Relaxed surfaces of LiAg6Mg (Fm-3m)

Miller indices refer to the conventional cell with roughly a = 8.2 Å. A slab's termination, or an adsorbate's site, needn't be the most stable one. Unless it was free, the lattice is the bulk crystal's, which may come from another functional.

A (111) slab (18 Ag, 3 Li and 3 Mg atoms), relaxed in r2SCAN with the first 8 atoms held:
24
Lattice="5.7753 0 0 -2.8876 5.0015 0 0 0 26.1887" pbc="T T F"
Ag 0 1.667 11.915
Mg 2.888 1.667 11.915
Ag -1.444 4.168 11.915
Ag 1.444 4.168 11.915
Ag 1.444 0.834 14.273
Ag 4.331 0.834 14.273
Li 0 3.334 14.273
Ag 2.888 3.334 14.273
Mg 0 3.334 7.126
Ag 1.427 0.824 7.255
Ag 4.348 0.824 7.255
Ag 2.888 3.354 7.255
Li 0 0 9.551
Ag -1.44 2.503 9.576
Ag 1.44 2.503 9.576
Ag 0 4.997 9.576
Mg 0 0 16.633
Ag 2.888 0.01 16.612
Ag 1.453 2.496 16.612
Ag 4.322 2.496 16.612
Ag 0 1.66 18.936
Ag -1.45 4.171 18.936
Ag 1.45 4.171 18.936
Li 2.888 1.667 19.127

A (100) slab (18 Ag, 3 Li and 3 Mg atoms), relaxed in r2SCAN with the first 8 atoms held:
24
Lattice="5.7753 0 0 0 5.7753 0 0 0 24.6093" pbc="T T F"
Mg 0 0 11.284
Ag 2.888 0 11.284
Ag 0 2.888 11.284
Li 2.888 2.888 11.284
Ag 1.444 1.444 13.326
Ag 4.331 1.444 13.326
Ag 1.444 4.331 13.326
Ag 4.331 4.331 13.326
Li 0 0 7.059
Mg 2.888 2.888 7.157
Ag 2.888 0 7.297
Ag 0 2.888 7.297
Ag 1.441 1.441 9.241
Ag 4.335 1.441 9.241
Ag 1.441 4.335 9.241
Ag 4.335 4.335 9.241
Li 0 0 15.376
Ag 2.888 0 15.362
Ag 0 2.888 15.362
Mg 2.888 2.888 15.38
Ag 1.426 1.426 17.345
Ag 4.349 1.426 17.345
Ag 1.426 4.349 17.345
Ag 4.349 4.349 17.345

A (110) slab (24 Ag, 4 Li and 4 Mg atoms), relaxed in r2SCAN with the first 16 atoms held:
32
Lattice="5.7753 0 0 0 8.1674 0 0 0 24.5067" pbc="T T F"
Ag 1.444 2.042 10.088
Ag 4.331 2.042 10.088
Ag 1.444 6.126 10.088
Ag 4.331 6.126 10.088
Ag 0 0 11.531
Mg 2.888 0 11.531
Ag 0 4.084 11.531
Li 2.888 4.084 11.531
Ag 1.444 2.042 12.975
Ag 4.331 2.042 12.975
Ag 1.444 6.126 12.975
Ag 4.331 6.126 12.975
Li 0 0 14.419
Ag 2.888 0 14.419
Mg 0 4.084 14.419
Ag 2.888 4.084 14.419
Ag 1.43 1.986 7.264
Ag 4.345 1.986 7.264
Ag 1.43 6.182 7.264
Ag 4.345 6.182 7.264
Mg 0 4.084 8.522
Li 0 0 8.593
Ag 2.888 0 8.619
Ag 2.888 4.084 8.585
Ag 1.464 2.054 15.911
Ag 4.311 2.054 15.911
Ag 1.464 6.113 15.911
Ag 4.311 6.113 15.911
Ag 0 0 17.115
Ag 0 4.084 17.148
Mg 2.888 0 17.248
Li 2.888 4.084 17.322

A (331) slab (36 Ag, 6 Li and 6 Mg atoms), relaxed in r2SCAN with the first 16 atoms held:
48
Lattice="5.7753 0 0 2.8876 12.5869 0 0 0 24.7056" pbc="T T F"
Ag 2.888 3.975 10.947
Mg 5.775 3.975 10.947
Ag 4.331 10.268 10.947
Ag 7.219 10.268 10.947
Li 0 0 11.884
Ag 2.888 0 11.884
Ag 1.444 6.293 11.884
Ag 4.331 6.293 11.884
Ag 1.444 2.319 12.821
Ag 4.331 2.319 12.821
Mg 2.888 8.612 12.821
Ag 5.775 8.612 12.821
Li 2.888 4.637 13.758
Ag 5.775 4.637 13.758
Ag 4.331 10.931 13.758
Ag 7.219 10.931 13.758
Ag 1.451 1.035 7.311
Ag 4.32 1.038 7.311
Mg 2.885 7.255 7.293
Ag 5.775 7.306 7.421
Li 2.884 3.389 7.965
Ag 5.772 3.325 8.171
Ag 4.329 9.582 8.151
Ag 7.22 9.582 8.152
Ag 2.887 11.883 9.042
Mg 5.774 11.886 9.007
Ag 1.454 5.572 9.053
Ag 4.319 5.575 9.055
Ag 1.446 1.646 10.043
Ag 4.328 1.646 10.044
Li 5.776 7.957 10.04
Ag 2.887 7.932 10.052
Mg 2.888 0.655 14.663
Ag 5.777 0.695 14.716
Ag 4.334 6.962 14.653
Ag 7.219 6.962 14.654
Ag 1.432 3.032 15.664
Ag 4.343 3.03 15.663
Ag 2.889 9.309 15.658
Li 5.776 9.305 15.672
Ag 2.889 5.295 16.513
Mg 5.776 5.28 16.644
Ag 4.327 11.574 16.563
Ag 7.227 11.578 16.561
Ag 2.886 1.27 17.289
Ag 4.352 7.622 17.384
Ag 7.2 7.62 17.385
Li 5.775 1.379 17.497
